Relaxed structures from a DFT study of As on C's site next to interstitial H in C (Fd-3m)

They can include metastable forms and reference structures, such as a clean host or a free molecule. Learned potentials proposed many of the starting structures, and made any amorphous part.

The perfect supercell (C512), relaxed in r2SCAN:
512
Lattice="0 0 14.239 0 -14.239 0 14.239 0 0" pbc="T T T"
C 1.78 -12.459 0
C 5.339 -12.459 0
C 8.899 -12.459 0
C 12.459 -12.459 0
C 0 -10.679 0
C 3.559 -10.679 0
C 7.119 -10.679 0
C 10.679 -10.679 0
C 1.78 -8.899 0
C 5.339 -8.899 0
C 8.899 -8.899 0
C 12.459 -8.899 0
C 0 -7.119 0
C 3.559 -7.119 0
C 7.119 -7.119 0
C 10.679 -7.119 0
C 1.78 -5.339 0
C 5.339 -5.339 0
C 8.899 -5.339 0
C 12.459 -5.339 0
C 0 -3.559 0
C 3.559 -3.559 0
C 7.119 -3.559 0
C 10.679 -3.559 0
C 1.78 -1.78 0
C 5.339 -1.78 0
C 8.899 -1.78 0
C 12.459 -1.78 0
C 0 0 0
C 3.559 0 0
C 7.119 0 0
C 10.679 0 0
C 0.89 -13.349 0.89
C 4.449 -13.349 0.89
C 8.009 -13.349 0.89
C 11.569 -13.349 0.89
C 2.67 -11.569 0.89
C 6.229 -11.569 0.89
C 9.789 -11.569 0.89
C 13.349 -11.569 0.89
C 0.89 -9.789 0.89
C 4.449 -9.789 0.89
C 8.009 -9.789 0.89
C 11.569 -9.789 0.89
C 2.669 -8.009 0.89
C 6.229 -8.009 0.89
C 9.789 -8.009 0.89
C 13.349 -8.009 0.89
C 0.89 -6.229 0.89
C 4.449 -6.229 0.89
C 8.009 -6.229 0.89
C 11.569 -6.229 0.89
C 2.67 -4.449 0.89
C 6.229 -4.449 0.89
C 9.789 -4.449 0.89
C 13.349 -4.449 0.89
C 0.89 -2.67 0.89
C 4.449 -2.67 0.89
C 8.009 -2.67 0.89
C 11.569 -2.67 0.89
C 2.67 -0.89 0.89
C 6.229 -0.89 0.89
C 9.789 -0.89 0.89
C 13.349 -0.89 0.89
C 0 -12.459 1.78
C 3.559 -12.459 1.78
C 7.119 -12.459 1.78
C 10.679 -12.459 1.78
C 1.78 -10.679 1.78
C 5.339 -10.679 1.78
C 8.899 -10.679 1.78
C 12.459 -10.679 1.78
C 0 -8.899 1.78
C 3.559 -8.899 1.78
C 7.119 -8.899 1.78
C 10.679 -8.899 1.78
C 1.78 -7.119 1.78
C 5.339 -7.119 1.78
C 8.899 -7.119 1.78
C 12.459 -7.119 1.78
C 0 -5.339 1.78
C 3.559 -5.339 1.78
C 7.119 -5.339 1.78
C 10.679 -5.339 1.78
C 1.78 -3.559 1.78
C 5.339 -3.56 1.78
C 8.899 -3.559 1.78
C 12.459 -3.559 1.78
C 0 -1.78 1.78
C 3.559 -1.78 1.78
C 7.119 -1.78 1.78
C 10.679 -1.78 1.78
C 1.78 0 1.78
C 5.339 0 1.78
C 8.899 0 1.78
C 12.459 0 1.78
C 2.669 -13.349 2.67
C 6.229 -13.349 2.67
C 9.789 -13.349 2.67
C 13.349 -13.349 2.67
C 0.89 -11.569 2.67
C 4.449 -11.569 2.67
C 8.009 -11.569 2.67
C 11.569 -11.569 2.67
C 2.669 -9.789 2.67
C 6.229 -9.789 2.67
C 9.789 -9.789 2.67
C 13.349 -9.789 2.67
C 0.89 -8.009 2.67
C 4.449 -8.009 2.67
C 8.009 -8.009 2.67
C 11.569 -8.009 2.67
C 2.669 -6.229 2.67
C 6.229 -6.229 2.67
C 9.789 -6.229 2.67
C 13.349 -6.229 2.67
C 0.89 -4.449 2.67
C 4.449 -4.449 2.67
C 8.009 -4.449 2.67
C 11.569 -4.449 2.67
C 2.67 -2.67 2.67
C 6.229 -2.67 2.67
C 9.789 -2.67 2.67
C 13.349 -2.67 2.67
C 0.89 -0.89 2.67
C 4.449 -0.89 2.67
C 8.009 -0.89 2.67
C 11.569 -0.89 2.67
C 1.78 -12.459 3.56
C 5.339 -12.459 3.56
C 8.899 -12.459 3.56
C 12.459 -12.459 3.56
C 0 -10.679 3.56
C 3.559 -10.679 3.56
C 7.119 -10.679 3.56
C 10.679 -10.679 3.56
C 1.78 -8.899 3.56
C 5.339 -8.899 3.56
C 8.899 -8.899 3.56
C 12.459 -8.899 3.56
C 0 -7.119 3.56
C 3.559 -7.119 3.56
C 7.119 -7.119 3.56
C 10.679 -7.119 3.56
C 1.78 -5.339 3.56
C 5.339 -5.339 3.56
C 8.899 -5.339 3.56
C 12.459 -5.339 3.56
C 0 -3.559 3.56
C 3.559 -3.56 3.56
C 7.119 -3.559 3.56
C 10.679 -3.56 3.56
C 1.78 -1.78 3.56
C 5.339 -1.78 3.56
C 8.899 -1.78 3.56
C 12.459 -1.78 3.56
C 0 0 3.56
C 3.559 0 3.56
C 7.119 0 3.56
C 10.679 0 3.56
C 0.89 -13.349 4.45
C 4.449 -13.349 4.45
C 8.009 -13.349 4.45
C 11.569 -13.349 4.45
C 2.669 -11.569 4.449
C 6.229 -11.569 4.449
C 9.789 -11.569 4.45
C 13.349 -11.569 4.45
C 0.89 -9.789 4.449
C 4.449 -9.789 4.449
C 8.009 -9.789 4.45
C 11.569 -9.789 4.45
C 2.669 -8.009 4.449
C 6.229 -8.009 4.45
C 9.789 -8.009 4.45
C 13.349 -8.009 4.45
C 0.89 -6.229 4.449
C 4.449 -6.229 4.449
C 8.009 -6.229 4.45
C 11.569 -6.229 4.45
C 2.67 -4.449 4.449
C 6.229 -4.449 4.45
C 9.789 -4.449 4.45
C 13.349 -4.449 4.45
C 0.89 -2.67 4.45
C 4.449 -2.67 4.45
C 8.009 -2.67 4.45
C 11.569 -2.67 4.45
C 2.67 -0.89 4.45
C 6.229 -0.89 4.45
C 9.789 -0.89 4.45
C 13.349 -0.89 4.45
C 0 -12.459 5.339
C 3.559 -12.459 5.339
C 7.119 -12.459 5.339
C 10.679 -12.459 5.339
C 1.78 -10.679 5.339
C 5.339 -10.679 5.339
C 8.899 -10.679 5.339
C 12.459 -10.679 5.339
C 0 -8.899 5.339
C 3.559 -8.899 5.339
C 7.119 -8.899 5.339
C 10.679 -8.899 5.339
C 1.78 -7.119 5.339
C 5.339 -7.119 5.339
C 8.899 -7.119 5.339
C 12.459 -7.119 5.339
C 0 -5.339 5.339
C 3.559 -5.339 5.339
C 7.119 -5.339 5.339
C 10.679 -5.339 5.339
C 1.78 -3.56 5.339
C 5.339 -3.559 5.339
C 8.899 -3.559 5.339
C 12.459 -3.559 5.339
C 0 -1.78 5.339
C 3.559 -1.78 5.339
C 7.119 -1.78 5.339
C 10.679 -1.78 5.339
C 1.78 0 5.339
C 5.339 0 5.339
C 8.899 0 5.339
C 12.459 0 5.339
C 2.67 -13.349 6.229
C 6.229 -13.349 6.229
C 9.789 -13.349 6.229
C 13.349 -13.349 6.229
C 0.89 -11.569 6.229
C 4.449 -11.569 6.229
C 8.009 -11.569 6.229
C 11.569 -11.569 6.229
C 2.67 -9.789 6.229
C 6.229 -9.789 6.229
C 9.789 -9.789 6.229
C 13.349 -9.789 6.229
C 0.89 -8.009 6.229
C 4.449 -8.009 6.229
C 8.009 -8.009 6.229
C 11.569 -8.009 6.229
C 2.669 -6.229 6.229
C 6.229 -6.229 6.229
C 9.789 -6.229 6.229
C 13.349 -6.229 6.229
C 0.89 -4.449 6.229
C 4.449 -4.449 6.229
C 8.009 -4.449 6.229
C 11.569 -4.449 6.229
C 2.67 -2.67 6.229
C 6.229 -2.67 6.229
C 9.789 -2.67 6.229
C 13.349 -2.67 6.229
C 0.89 -0.89 6.229
C 4.449 -0.89 6.229
C 8.009 -0.89 6.229
C 11.569 -0.89 6.229
C 1.78 -12.459 7.119
C 5.339 -12.459 7.119
C 8.899 -12.459 7.119
C 12.459 -12.459 7.119
C 0 -10.679 7.119
C 3.559 -10.679 7.119
C 7.119 -10.679 7.119
C 10.679 -10.679 7.119
C 1.78 -8.899 7.119
C 5.339 -8.899 7.119
C 8.899 -8.899 7.119
C 12.459 -8.899 7.119
C 0 -7.119 7.119
C 3.559 -7.119 7.119
C 7.119 -7.119 7.119
C 10.679 -7.119 7.119
C 1.78 -5.339 7.119
C 5.339 -5.339 7.119
C 8.899 -5.339 7.119
C 12.459 -5.339 7.119
C 0 -3.56 7.119
C 3.559 -3.56 7.119
C 7.119 -3.559 7.119
C 10.679 -3.559 7.119
C 1.78 -1.78 7.119
C 5.339 -1.78 7.119
C 8.899 -1.78 7.119
C 12.459 -1.78 7.119
C 0 0 7.119
C 3.559 0 7.119
C 7.119 0 7.119
C 10.679 0 7.119
C 0.89 -13.349 8.009
C 4.449 -13.349 8.009
C 8.009 -13.349 8.009
C 11.569 -13.349 8.009
C 2.67 -11.569 8.009
C 6.229 -11.569 8.009
C 9.789 -11.569 8.009
C 13.349 -11.569 8.009
C 0.89 -9.789 8.009
C 4.449 -9.789 8.009
C 8.009 -9.789 8.009
C 11.569 -9.789 8.009
C 2.669 -8.009 8.009
C 6.229 -8.009 8.009
C 9.789 -8.009 8.009
C 13.349 -8.009 8.009
C 0.89 -6.229 8.009
C 4.449 -6.229 8.009
C 8.009 -6.229 8.009
C 11.569 -6.229 8.009
C 2.67 -4.449 8.009
C 6.229 -4.449 8.009
C 9.789 -4.449 8.009
C 13.349 -4.449 8.009
C 0.89 -2.67 8.009
C 4.449 -2.67 8.009
C 8.009 -2.67 8.009
C 11.569 -2.67 8.009
C 2.67 -0.89 8.009
C 6.229 -0.89 8.009
C 9.789 -0.89 8.009
C 13.349 -0.89 8.009
C 0 -12.459 8.899
C 3.559 -12.459 8.899
C 7.119 -12.459 8.899
C 10.679 -12.459 8.899
C 1.78 -10.679 8.899
C 5.339 -10.679 8.899
C 8.899 -10.679 8.899
C 12.459 -10.679 8.899
C 0 -8.899 8.899
C 3.559 -8.899 8.899
C 7.119 -8.899 8.899
C 10.679 -8.899 8.899
C 1.78 -7.119 8.899
C 5.339 -7.119 8.899
C 8.899 -7.119 8.899
C 12.459 -7.119 8.899
C 0 -5.339 8.899
C 3.559 -5.339 8.899
C 7.119 -5.339 8.899
C 10.679 -5.339 8.899
C 1.78 -3.559 8.899
C 5.339 -3.56 8.899
C 8.899 -3.56 8.899
C 12.459 -3.559 8.899
C 0 -1.78 8.899
C 3.559 -1.78 8.899
C 7.119 -1.78 8.899
C 10.679 -1.78 8.899
C 1.78 0 8.899
C 5.339 0 8.899
C 8.899 0 8.899
C 12.459 0 8.899
C 2.67 -13.349 9.789
C 6.229 -13.349 9.789
C 9.789 -13.349 9.789
C 13.349 -13.349 9.789
C 0.89 -11.569 9.789
C 4.449 -11.569 9.789
C 8.009 -11.569 9.789
C 11.569 -11.569 9.789
C 2.67 -9.789 9.789
C 6.229 -9.789 9.789
C 9.789 -9.789 9.789
C 13.349 -9.789 9.789
C 0.89 -8.009 9.789
C 4.449 -8.009 9.789
C 8.009 -8.009 9.789
C 11.569 -8.009 9.789
C 2.669 -6.229 9.789
C 6.229 -6.229 9.789
C 9.789 -6.229 9.789
C 13.349 -6.229 9.789
C 0.89 -4.449 9.789
C 4.449 -4.449 9.789
C 8.009 -4.449 9.789
C 11.569 -4.449 9.789
C 2.67 -2.67 9.789
C 6.229 -2.67 9.789
C 9.789 -2.67 9.789
C 13.349 -2.67 9.789
C 0.89 -0.89 9.789
C 4.449 -0.89 9.789
C 8.009 -0.89 9.789
C 11.569 -0.89 9.789
C 1.78 -12.459 10.679
C 5.339 -12.459 10.679
C 8.899 -12.459 10.679
C 12.459 -12.459 10.679
C 0 -10.679 10.679
C 3.559 -10.679 10.679
C 7.119 -10.679 10.679
C 10.679 -10.679 10.679
C 1.78 -8.899 10.679
C 5.339 -8.899 10.679
C 8.899 -8.899 10.679
C 12.459 -8.899 10.679
C 0 -7.119 10.679
C 3.559 -7.119 10.679
C 7.119 -7.119 10.679
C 10.679 -7.119 10.679
C 1.78 -5.339 10.679
C 5.339 -5.339 10.679
C 8.899 -5.339 10.679
C 12.459 -5.339 10.679
C 0 -3.559 10.679
C 3.559 -3.559 10.679
C 7.119 -3.559 10.679
C 10.679 -3.559 10.679
C 1.78 -1.78 10.679
C 5.339 -1.78 10.679
C 8.899 -1.78 10.679
C 12.459 -1.78 10.679
C 0 0 10.679
C 3.559 0 10.679
C 7.119 0 10.679
C 10.679 0 10.679
C 0.89 -13.349 11.569
C 4.449 -13.349 11.569
C 8.009 -13.349 11.569
C 11.569 -13.349 11.569
C 2.67 -11.569 11.569
C 6.229 -11.569 11.569
C 9.789 -11.569 11.569
C 13.349 -11.569 11.569
C 0.89 -9.789 11.569
C 4.449 -9.789 11.569
C 8.009 -9.789 11.569
C 11.569 -9.789 11.569
C 2.669 -8.009 11.569
C 6.229 -8.009 11.569
C 9.789 -8.009 11.569
C 13.349 -8.009 11.569
C 0.89 -6.229 11.569
C 4.449 -6.229 11.569
C 8.009 -6.229 11.569
C 11.569 -6.229 11.569
C 2.67 -4.449 11.569
C 6.229 -4.449 11.569
C 9.789 -4.449 11.569
C 13.349 -4.449 11.569
C 0.89 -2.67 11.569
C 4.449 -2.67 11.569
C 8.009 -2.67 11.569
C 11.569 -2.67 11.569
C 2.67 -0.89 11.569
C 6.229 -0.89 11.569
C 9.789 -0.89 11.569
C 13.349 -0.89 11.569
C 0 -12.459 12.459
C 3.559 -12.459 12.459
C 7.119 -12.459 12.459
C 10.679 -12.459 12.459
C 1.78 -10.679 12.459
C 5.339 -10.679 12.459
C 8.899 -10.679 12.459
C 12.459 -10.679 12.459
C 0 -8.899 12.459
C 3.559 -8.899 12.459
C 7.119 -8.899 12.459
C 10.679 -8.899 12.459
C 1.78 -7.119 12.459
C 5.339 -7.119 12.459
C 8.899 -7.119 12.459
C 12.459 -7.119 12.459
C 0 -5.339 12.459
C 3.559 -5.339 12.459
C 7.119 -5.339 12.459
C 10.679 -5.339 12.459
C 1.78 -3.559 12.459
C 5.339 -3.559 12.459
C 8.899 -3.56 12.459
C 12.459 -3.559 12.459
C 0 -1.78 12.459
C 3.559 -1.78 12.459
C 7.119 -1.78 12.459
C 10.679 -1.78 12.459
C 1.78 0 12.459
C 5.339 0 12.459
C 8.899 0 12.459
C 12.459 0 12.459
C 2.67 -13.349 13.349
C 6.229 -13.349 13.349
C 9.789 -13.349 13.349
C 13.349 -13.349 13.349
C 0.89 -11.569 13.349
C 4.449 -11.569 13.349
C 8.009 -11.569 13.349
C 11.569 -11.569 13.349
C 2.669 -9.789 13.349
C 6.229 -9.789 13.349
C 9.789 -9.789 13.349
C 13.349 -9.789 13.349
C 0.89 -8.009 13.349
C 4.449 -8.009 13.349
C 8.009 -8.009 13.349
C 11.569 -8.009 13.349
C 2.669 -6.229 13.349
C 6.229 -6.229 13.349
C 9.789 -6.229 13.349
C 13.349 -6.229 13.349
C 0.89 -4.449 13.349
C 4.449 -4.449 13.349
C 8.009 -4.449 13.349
C 11.569 -4.449 13.349
C 2.67 -2.67 13.349
C 6.229 -2.67 13.349
C 9.789 -2.67 13.349
C 13.349 -2.67 13.349
C 0.89 -0.89 13.349
C 4.449 -0.89 13.349
C 8.009 -0.89 13.349
C 11.569 -0.89 13.349
